Relaxed structures from a DFT study of VZn3 (Pm-3m)

They can include metastable forms and reference structures, such as a clean host or a free molecule. Learned potentials proposed many of the starting structures, and made any amorphous part.

A crystal (VZn3), relaxed in rev-vdW-DF2:
{"group": "Pm-3m", "cell": {"a": 3.802}, "sites": [["V", "1a", 0, 0, 0], ["Zn", "3c", 0, 0.5, 0.5]]}
